Relaxed structures: Zr5Si3 on AlGaAs2(001)

The contact is strained to fit the semiconductor's face, in one or more orientations, and the learned potential PET-MAD chose the terminations. DFT then relaxed each cell, with the semiconductor's middle held.

A periodic cell with two interfaces (Al24As55Ga24Si25Zr45), relaxed in r2SCAN:
173
Lattice="4.0147 4.0147 0 -12.0441 12.0441 0 5.5104 -1.6965 38.5629" pbc="T T T"
As -2.007 4.015 0
As 2.007 4.015 0
As -6.022 8.029 0
As -2.007 8.029 0
As -10.037 12.044 0
As -6.022 12.044 0
Al 2.007 2.007 1.411
Al -2.007 6.022 1.411
Al 2.007 6.022 1.411
Al -6.022 10.037 1.411
Al -2.007 10.037 1.411
Al -6.022 14.051 1.411
As 0 2.007 2.822
As -4.015 6.022 2.822
As 0 6.022 2.822
As -8.029 10.037 2.822
As -4.015 10.037 2.822
As -8.029 14.051 2.822
Ga 0 4.015 4.245
Ga 4.015 4.015 4.245
Ga -4.015 8.029 4.245
Ga 0 8.029 4.245
Ga -8.029 12.044 4.245
Ga -4.015 12.044 4.245
As -1.998 3.981 5.604
As 2.016 3.976 5.679
As -6.007 8.034 5.669
As -2.002 8.058 5.684
As -10.057 12.015 5.695
As -6.032 12.017 5.68
Al -2.025 5.965 6.986
Al 2.003 6.021 7.015
Al 2.018 1.972 7.112
Al -5.952 10.013 7.107
Al -1.906 10.089 7.136
Al -6.083 14.002 7.094
As -0.014 6.046 8.336
As -8.048 9.986 8.421
As -0.073 2.068 8.523
As -3.929 9.977 8.547
As -3.869 6.041 8.551
As -8.05 14.023 8.647
Ga -0.572 7.987 9.698
Ga 0.196 4.242 9.904
Ga -8.676 11.784 9.904
Ga -3.811 12.04 9.859
Ga -3.068 8.055 10.045
Zr 1.926 2.072 10.393
Ga 3.587 4.357 10.439
As -5.553 8.03 10.798
As -1.439 5.002 11.899
As 0.6 7.071 11.886
As -7.301 11.028 12.04
As -5.276 12.983 11.951
Zr 1.326 4.409 12.45
Zr -4.07 5.722 12.451
Zr -4.748 10.274 12.537
Zr -9.978 11.644 12.475
Si 0.075 1.692 12.579
As 3.359 2.306 12.661
Si -2.708 8.402 12.694
Si -6.1 7.643 12.944
Zr -1.598 3.263 14.172
Zr -1.118 6.748 14.17
Zr -7.66 9.305 14.32
Zr -7.075 12.778 14.263
Zr 3.675 4.028 14.812
Zr 1.667 2.013 14.857
Zr -4.336 7.982 14.927
Zr -2.344 9.973 14.953
Si 0.879 4.834 15.183
Si -3.554 5.195 15.167
Si -5.156 10.793 15.242
Si -9.607 11.232 15.227
Si 3.873 1.83 16.637
Si -0.544 2.192 16.622
Si -2.141 7.788 16.688
Si -2.528 12.202 16.706
Zr -1.343 5.002 16.995
Zr 0.656 7.022 17.013
Zr -7.376 11.023 17.031
Zr -5.358 13.026 17.039
Zr 1.936 3.731 17.616
Zr 5.394 4.3 17.64
Zr -4.066 9.726 17.68
Zr -0.622 10.279 17.666
Zr 4.301 1.37 19.271
Si 0.347 5.304 19.296
Zr 3.034 6.622 19.272
Zr -1.717 7.387 19.326
Si 0.981 8.713 19.312
Si -5.653 11.308 19.309
Zr -2.962 12.642 19.326
Si -5.054 14.741 19.297
Zr 1.932 3.715 20.943
Zr 5.402 4.274 20.931
Zr -4.055 9.732 20.979
Zr -0.608 10.29 20.998
Zr -1.347 5.005 21.607
Zr 0.669 7.001 21.605
Zr -7.353 11.008 21.569
Zr -5.347 13.01 21.561
Si 3.875 1.797 21.894
Si 3.457 6.217 21.91
Si -2.109 7.84 21.991
Si -2.54 12.206 21.979
Si 6.478 3.157 23.366
Si 0.853 4.788 23.433
Si 0.445 9.198 23.428
Si -5.111 10.817 23.378
Zr 1.639 1.981 23.617
Zr 3.657 4.01 23.644
Zr -4.337 8.026 23.73
Zr -2.324 10.038 23.787
Zr 4.998 0.655 24.302
Zr -1.075 6.766 24.426
Zr 2.417 7.227 24.417
Zr -3.578 13.286 24.433
Si 3.326 2.221 25.628
As 4.079 5.66 25.947
Zr 5.897 3.558 26.038
As -2.731 8.383 26.044
Si -1.939 11.728 26.046
Zr 1.399 4.298 26.103
Zr 0.045 9.686 26.109
Zr -4.788 10.411 26.087
As -5.374 13.066 26.637
As -1.292 4.962 26.706
As 0.665 6.944 26.726
As -7.46 11.112 26.69
As 3.606 2.808 27.789
Al -4.556 8.302 28.248
Al -0.525 8.742 28.705
Al -4.488 11.6 28.686
Al 3.657 0.537 28.76
Al 3.504 5.127 28.774
Al -0.618 3.728 28.914
As -2.611 8.289 29.924
As -2.472 12.295 29.926
As 5.568 4.374 30.036
As 5.63 0.24 30.123
As 1.455 4.438 30.077
As 1.409 8.363 30.187
Ga -2.529 10.308 31.395
Ga 5.56 2.32 31.458
Ga 1.56 2.39 31.469
Ga -2.542 6.392 31.489
Ga -6.55 10.239 31.468
Ga 1.4 6.364 31.573
As 3.55 2.328 32.894
As 7.53 2.312 32.907
As 3.514 6.332 32.882
As -4.519 10.33 32.875
As -0.55 10.348 32.889
As -0.58 6.343 32.957
Al 3.503 0.311 34.307
Al -0.512 4.326 34.307
Al 3.503 4.326 34.307
Al -4.526 8.34 34.307
Al -0.512 8.34 34.307
Al -4.526 12.355 34.307
As 5.51 0.311 35.719
As 1.496 4.326 35.719
As 5.51 4.326 35.719
As -2.519 8.34 35.719
As 1.496 8.34 35.719
As -2.519 12.355 35.719
Ga 1.496 2.318 37.141
Ga 5.51 2.318 37.141
Ga -2.519 6.333 37.141
Ga 1.496 6.333 37.141
Ga -6.534 10.348 37.141
Ga -2.519 10.348 37.141
